Relaxed structures: Fm-3m Pd(111) on P4/mmm PdHg(110)

10 cells of Pd(111) on 4 of PdHg(110), with [01-1] along [1-11]; the film is strained by +3.8% and −4.8% in the plane and +0.8% along its normal. The learned potential PET-MAD placed the film on the substrate, for up to three pairs of terminations. DFT then relaxed up to 6 Å on each side of the interface, with the rest of the substrate held and the rest of the film rigid, and the same atoms of each slab alone.

The interface (Hg24Pd84), relaxed in r2SCAN+rVV10:
108
Lattice="3.7907 4.2849 0 -7.5815 8.5698 0 0 0 38.4" pbc="T T F"
Hg -1.901 4.283 6.966
Hg 1.889 4.283 6.966
Hg -5.692 8.568 6.966
Hg -1.901 8.568 6.966
Pd -0.008 2.143 7.32
Pd -3.798 6.428 7.32
Pd -0.008 6.428 7.32
Pd -3.798 10.713 7.32
Hg 1.891 2.142 9.314
Pd -0.005 4.285 9.295
Pd 3.786 4.285 9.295
Hg -1.9 6.427 9.314
Hg 1.891 6.427 9.314
Pd -3.795 8.57 9.295
Pd -0.005 8.57 9.295
Hg -1.9 10.711 9.314
Pd -0.003 2.141 11.433
Hg -1.898 4.284 11.429
Hg 1.893 4.284 11.429
Pd -3.794 6.426 11.433
Pd -0.003 6.426 11.433
Hg -5.689 8.569 11.429
Hg -1.898 8.569 11.429
Pd -3.794 10.711 11.433
Hg -1.885 2.16 13.553
Pd 0.011 4.293 13.558
Hg -1.913 6.407 13.554
Pd -7.554 8.583 13.562
Pd -3.821 8.552 13.567
Pd -0.018 8.558 13.561
Hg -5.654 10.725 13.563
Hg -1.931 10.695 13.566
Pd 0.061 2.195 15.623
Pd -3.852 6.373 15.63
Pd -0.004 6.42 15.609
Hg -1.898 4.28 15.738
Hg 1.948 4.351 15.695
Hg -1.946 8.501 15.706
Pd -3.795 10.71 15.707
Hg -5.693 8.568 15.751
Pd 3.734 4.259 17.791
Pd 0.309 4.721 17.837
Pd -0.267 8.12 17.826
Pd -3.754 8.598 17.783
Hg 1.825 2.146 17.867
Hg -1.485 2.462 17.922
Hg -2.283 6.109 17.919
Hg -5.628 6.424 17.861
Pd 0.157 1.518 20.108
Pd 2.051 3.695 20.103
Pd -3.99 7.09 20.106
Pd -2.091 9.197 20.104
Pd -0.634 4.08 20.227
Pd -3.221 4.546 20.235
Pd -4.739 9.656 20.17
Pd -2.872 11.798 20.166
Pd 1.244 6.216 20.257
Pd -1.307 6.691 20.274
Pd 0.669 2.996 22.418
Pd 2.561 5.141 22.43
Pd -5.406 6.435 22.41
Pd -3.506 8.578 22.417
Pd -6.164 9.005 22.421
Pd -4.272 11.151 22.427
Pd -1.999 3.429 22.493
Pd -0.11 5.559 22.506
Pd -2.762 6.017 22.48
Pd -0.858 8.162 22.485
Pd -0.736 2.337 24.699
Pd 1.162 4.475 24.709
Pd -1.507 4.91 24.732
Pd -4.163 5.349 24.716
Pd 0.391 7.053 24.726
Pd -2.267 7.49 24.715
Pd -4.916 7.912 24.686
Pd -3.02 10.057 24.688
Pd -5.668 10.479 24.69
Pd -3.77 12.622 24.694
Pd 0.523 1.244 26.956
Pd 2.419 3.387 26.956
Pd -0.235 3.815 26.956
Pd -2.888 4.244 26.956
Pd 1.66 5.958 26.956
Pd -0.993 6.386 26.956
Pd -3.647 6.815 26.956
Pd -6.3 7.243 26.956
Pd -1.751 8.957 26.956
Pd -4.405 9.386 26.956
Pd 1.018 2.719 29.19
Pd -1.635 3.147 29.19
Pd 2.914 4.861 29.19
Pd 0.26 5.29 29.19
Pd -2.393 5.718 29.19
Pd -5.047 6.147 29.19
Pd -0.498 7.861 29.19
Pd -3.152 8.289 29.19
Pd -5.805 8.718 29.19
Pd -3.91 10.86 29.19
Pd -0.357 2.035 31.452
Pd 1.538 4.178 31.452
Pd -1.115 4.606 31.452
Pd -3.769 5.035 31.452
Pd 0.78 6.749 31.452
Pd -1.873 7.177 31.452
Pd -4.527 7.606 31.452
Pd -2.631 9.748 31.452
Pd -5.285 10.177 31.452
Pd -3.39 12.319 31.452

The strained slab of Fm-3m Pd(111) alone (Pd60), relaxed in r2SCAN+rVV10:
60
Lattice="3.7907 4.2849 0 -7.5815 8.5698 0 0 0 25.6" pbc="T T F"
Pd 0.127 1.571 7.186
Pd 2.024 3.716 7.187
Pd -0.629 4.143 7.186
Pd -3.284 4.571 7.186
Pd 1.265 6.286 7.187
Pd -1.39 6.712 7.186
Pd -4.043 7.141 7.189
Pd -6.696 7.57 7.188
Pd -2.146 9.283 7.187
Pd -4.8 9.714 7.189
Pd 0.647 3.019 9.449
Pd -2.007 3.448 9.45
Pd 2.542 5.162 9.45
Pd -2.766 6.018 9.449
Pd -0.87 8.159 9.449
Pd -0.111 5.589 9.45
Pd -5.419 6.446 9.451
Pd -3.523 8.59 9.451
Pd -6.177 9.018 9.45
Pd -4.281 11.161 9.451
Pd -0.754 2.347 11.683
Pd 1.141 4.489 11.683
Pd -1.513 4.917 11.684
Pd -4.166 5.346 11.684
Pd 0.383 7.059 11.683
Pd -2.27 7.488 11.683
Pd -4.923 7.917 11.683
Pd -3.029 10.06 11.684
Pd -5.682 10.488 11.683
Pd -3.786 12.631 11.684
Pd 0.484 1.261 13.919
Pd 2.379 3.403 13.919
Pd -0.274 3.832 13.919
Pd -2.928 4.26 13.919
Pd 1.621 5.974 13.919
Pd -1.033 6.402 13.919
Pd -3.686 6.831 13.919
Pd -6.34 7.26 13.919
Pd -1.791 8.973 13.919
Pd -4.444 9.402 13.919
Pd 0.979 2.735 16.153
Pd -1.675 3.164 16.153
Pd 2.874 4.878 16.153
Pd 0.221 5.306 16.153
Pd -2.433 5.735 16.153
Pd -5.087 6.163 16.153
Pd -0.538 7.877 16.153
Pd -3.191 8.306 16.153
Pd -5.845 8.734 16.153
Pd -3.949 10.877 16.153
Pd -0.396 2.052 18.415
Pd 1.499 4.194 18.415
Pd -1.155 4.623 18.415
Pd -3.808 5.051 18.415
Pd 0.741 6.765 18.415
Pd -1.913 7.194 18.415
Pd -4.566 7.622 18.415
Pd -2.671 9.764 18.415
Pd -5.324 10.193 18.415
Pd -3.429 12.335 18.415
